Relaxed crystal structures

Sb(TeO3)Cl (Pnma), relaxed in r2SCAN+rVV10:
{"group": "Pnma", "cell": {"a": 11.17, "b": 5.409, "c": 7.197}, "sites": [["Sb", "4c", 0.2487, 0.25, 0.0773], ["Te", "4c", 0.4297, 0.25, 0.6761], ["Cl", "4c", 0.0787, 0.25, 0.4003], ["O", "4c", 0.2798, 0.25, 0.8003], ["O", "8d", 0.1249, 0.5027, 0.0075]]}

ZnMoTeO6 (P21212), relaxed in r2SCAN+rVV10:
{"group": "P2_12_12", "cell": {"a": 5.019, "b": 5.241, "c": 8.812}, "sites": [["Zn", "2a", 0, 0, 0.0237], ["Mo", "2b", 0, 0.5, 0.6892], ["Te", "2b", 0, 0.5, 0.2478], ["O", "4c", 0.1523, 0.2845, 0.5721], ["O", "4c", 0.2238, 0.6745, 0.1072], ["O", "4c", 0.2367, 0.1772, 0.2068]]}

SrGeTeO6 (P312), relaxed in r2SCAN+rVV10:
{"group": "P312", "cell": {"a": 5.069, "c": 5.399}, "sites": [["Sr", "1a", 0, 0, 0], ["Ge", "1d", "1/3", "2/3", 0.5], ["Te", "1f", "2/3", "1/3", 0.5], ["O", "6l", 0.0041, 0.3823, 0.6993]]}

HfTeO5 (C2/c), relaxed in r2SCAN+rVV10:
{"group": "C2/c", "cell": {"a": 8.499, "b": 6.18, "c": 7.318, "beta": 115.38}, "sites": [["Hf", "4e", 0, 0.4631, 0.25], ["Te", "4a", 0, 0, 0], ["O", "4e", 0, 0.1047, 0.25], ["O", "8f", 0.0129, 0.3047, 0.9663], ["O", "8f", 0.2409, 0.024, 0.626]]}

HfTeO5 (Cc), relaxed in r2SCAN+rVV10:
{"group": "Cc", "cell": {"a": 13.26, "b": 4.732, "c": 5.467, "beta": 107.47}, "sites": [["Hf", "4a", 0.14, 0.2484, 0.27], ["Te", "4a", 0.3714, 0.2461, 0.7448], ["O", "4a", 0.0037, 0.088, 0.3114], ["O", "4a", 0.1244, 0.6013, 0.4339], ["O", "4a", 0.4194, 0.9452, 0.5659], ["O", "4a", 0.3167, 0.4364, 0.403], ["O", "4a", 0.2336, 0.0859, 0.6409]]}

BiGaTeO6 (P312), relaxed in r2SCAN+rVV10:
{"group": "P312", "cell": {"a": 5.154, "c": 4.98}, "sites": [["Bi", "1a", 0, 0, 0], ["Ga", "1d", "1/3", "2/3", 0.5], ["Te", "1f", "2/3", "1/3", 0.5], ["O", "6l", 0.3743, 0.007, 0.2841]]}

BiGaTeO6 (P-31c), relaxed in r2SCAN+rVV10:
{"group": "P-31c", "cell": {"a": 5.155, "c": 9.955}, "sites": [["Bi", "2b", 0, 0, 0], ["Ga", "2c", "1/3", "2/3", 0.25], ["Te", "2d", "2/3", "1/3", 0.25], ["O", "12i", 0.3745, 0.0072, 0.142]]}
